Relaxed structures from a DFT study of Hf on Al's site in Al (Fm-3m)

They can include metastable forms and reference structures, such as a clean host or a free molecule. Learned potentials proposed many of the starting structures, and made any amorphous part.

A periodic cell (Al215Hf), relaxed in r2SCAN:
216
Lattice="0 11.9864 11.9864 11.9864 0 11.9864 11.9864 11.9864 0" pbc="T T T"
Hf 0 0 0
Al 2.019 2.019 0
Al 4.002 4.002 0
Al 5.993 5.993 0
Al 7.984 7.984 0
Al 9.967 9.967 0
Al 2.019 0 2.019
Al 0 2.019 2.019
Al 5.994 3.997 1.999
Al 3.997 5.994 1.999
Al 7.989 5.992 1.999
Al 5.992 7.989 1.999
Al 11.986 9.967 2.019
Al 9.967 11.986 2.019
Al 4.002 0 4.002
Al 5.994 1.999 3.997
Al 0 4.002 4.002
Al 3.992 3.992 3.992
Al 7.989 3.997 3.997
Al 1.999 5.994 3.997
Al 5.993 5.993 3.994
Al 9.988 5.992 3.997
Al 3.997 7.989 3.997
Al 7.995 7.995 3.992
Al 11.986 7.984 4.002
Al 5.992 9.988 3.997
Al 9.991 9.991 4.005
Al 13.982 9.991 4.005
Al 7.984 11.986 4.002
Al 11.986 11.986 4.016
Al 9.991 13.982 4.005
Al 13.982 13.982 4.005
Al 5.993 0 5.993
Al 3.997 1.999 5.994
Al 7.989 1.999 5.992
Al 1.999 3.997 5.994
Al 5.993 3.994 5.993
Al 9.988 3.997 5.992
Al 0 5.993 5.993
Al 3.994 5.993 5.993
Al 7.993 5.993 5.993
Al 11.986 5.993 5.993
Al 1.999 7.989 5.992
Al 5.993 7.993 5.993
Al 9.988 7.989 5.994
Al 13.985 7.989 5.994
Al 3.997 9.988 5.992
Al 7.989 9.988 5.994
Al 11.986 9.989 6.008
Al 15.984 9.988 5.994
Al 5.993 11.986 5.993
Al 9.989 11.986 6.008
Al 13.984 11.986 6.008
Al 7.989 13.985 5.994
Al 11.986 13.984 6.008
Al 9.988 15.984 5.994
Al 7.984 0 7.984
Al 5.992 1.999 7.989
Al 3.997 3.997 7.989
Al 7.995 3.992 7.995
Al 11.986 4.002 7.984
Al 1.999 5.992 7.989
Al 5.993 5.993 7.993
Al 9.988 5.994 7.989
Al 13.985 5.994 7.989
Al 0 7.984 7.984
Al 3.992 7.995 7.995
Al 7.989 7.989 7.989
Al 11.986 7.99 7.99
Al 5.994 9.988 7.989
Al 9.987 9.987 7.993
Al 13.986 9.987 7.993
Al 17.979 9.988 7.989
Al 4.002 11.986 7.984
Al 7.99 11.986 7.99
Al 11.986 11.986 8.001
Al 15.983 11.986 7.99
Al 5.994 13.985 7.989
Al 9.987 13.986 7.993
Al 13.986 13.986 7.993
Al 11.986 15.983 7.99
Al 9.988 17.979 7.989
Al 9.967 0 9.967
Al 11.986 2.019 9.967
Al 5.992 3.997 9.988
Al 9.991 4.005 9.991
Al 13.982 4.005 9.991
Al 3.997 5.992 9.988
Al 7.989 5.994 9.988
Al 11.986 6.008 9.989
Al 15.984 5.994 9.988
Al 5.994 7.989 9.988
Al 9.987 7.993 9.987
Al 13.986 7.993 9.987
Al 17.979 7.989 9.988
Al 0 9.967 9.967
Al 4.005 9.991 9.991
Al 7.993 9.987 9.987
Al 11.986 9.991 9.991
Al 15.979 9.987 9.987
Al 19.968 9.991 9.991
Al 2.019 11.986 9.967
Al 6.008 11.986 9.989
Al 9.991 11.986 9.991
Al 13.982 11.986 9.991
Al 17.965 11.986 9.989
Al 4.005 13.982 9.991
Al 7.993 13.986 9.987
Al 11.986 13.982 9.991
Al 15.979 13.986 9.987
Al 19.968 13.982 9.991
Al 5.994 15.984 9.988
Al 9.987 15.979 9.987
Al 13.986 15.979 9.987
Al 7.989 17.979 9.988
Al 11.986 17.965 9.989
Al 9.991 19.968 9.991
Al 13.982 19.968 9.991
Al 9.967 2.019 11.986
Al 7.984 4.002 11.986
Al 11.986 4.016 11.986
Al 5.993 5.993 11.986
Al 9.989 6.008 11.986
Al 13.984 6.008 11.986
Al 4.002 7.984 11.986
Al 7.99 7.99 11.986
Al 11.986 8.001 11.986
Al 15.983 7.99 11.986
Al 2.019 9.967 11.986
Al 6.008 9.989 11.986
Al 9.991 9.991 11.986
Al 13.982 9.991 11.986
Al 17.965 9.989 11.986
Al 4.016 11.986 11.986
Al 8.001 11.986 11.986
Al 11.986 11.986 11.986
Al 15.972 11.986 11.986
Al 19.957 11.986 11.986
Al 6.008 13.984 11.986
Al 9.991 13.982 11.986
Al 13.982 13.982 11.986
Al 17.965 13.984 11.986
Al 7.99 15.983 11.986
Al 11.986 15.972 11.986
Al 15.983 15.983 11.986
Al 9.989 17.965 11.986
Al 13.984 17.965 11.986
Al 11.986 19.957 11.986
Al 9.991 4.005 13.982
Al 13.982 4.005 13.982
Al 7.989 5.994 13.985
Al 11.986 6.008 13.984
Al 5.994 7.989 13.985
Al 9.987 7.993 13.986
Al 13.986 7.993 13.986
Al 4.005 9.991 13.982
Al 7.993 9.987 13.986
Al 11.986 9.991 13.982
Al 15.979 9.987 13.986
Al 19.968 9.991 13.982
Al 6.008 11.986 13.984
Al 9.991 11.986 13.982
Al 13.982 11.986 13.982
Al 17.965 11.986 13.984
Al 4.005 13.982 13.982
Al 7.993 13.986 13.986
Al 11.986 13.982 13.982
Al 15.979 13.986 13.986
Al 19.968 13.982 13.982
Al 9.987 15.979 13.986
Al 13.986 15.979 13.986
Al 17.979 15.984 13.985
Al 11.986 17.965 13.984
Al 15.984 17.979 13.985
Al 9.991 19.968 13.982
Al 13.982 19.968 13.982
Al 9.988 5.994 15.984
Al 11.986 7.99 15.983
Al 5.994 9.988 15.984
Al 9.987 9.987 15.979
Al 13.986 9.987 15.979
Al 7.99 11.986 15.983
Al 11.986 11.986 15.972
Al 15.983 11.986 15.983
Al 9.987 13.986 15.979
Al 13.986 13.986 15.979
Al 17.979 13.985 15.984
Al 11.986 15.983 15.983
Al 15.984 15.984 15.984
Al 19.981 15.978 15.978
Al 13.985 17.979 15.984
Al 17.98 17.98 15.98
Al 15.978 19.981 15.978
Al 19.975 19.975 15.984
Al 9.988 7.989 17.979
Al 7.989 9.988 17.979
Al 11.986 9.989 17.965
Al 9.989 11.986 17.965
Al 13.984 11.986 17.965
Al 11.986 13.984 17.965
Al 15.984 13.985 17.979
Al 13.985 15.984 17.979
Al 17.98 15.98 17.98
Al 15.98 17.98 17.98
Al 19.979 17.98 17.98
Al 17.98 19.979 17.98
Al 9.991 9.991 19.968
Al 13.982 9.991 19.968
Al 11.986 11.986 19.957
Al 9.991 13.982 19.968
Al 13.982 13.982 19.968
Al 15.978 15.978 19.981
Al 19.975 15.984 19.975
Al 17.98 17.98 19.979
Al 15.984 19.975 19.975
Al 19.981 19.981 19.981
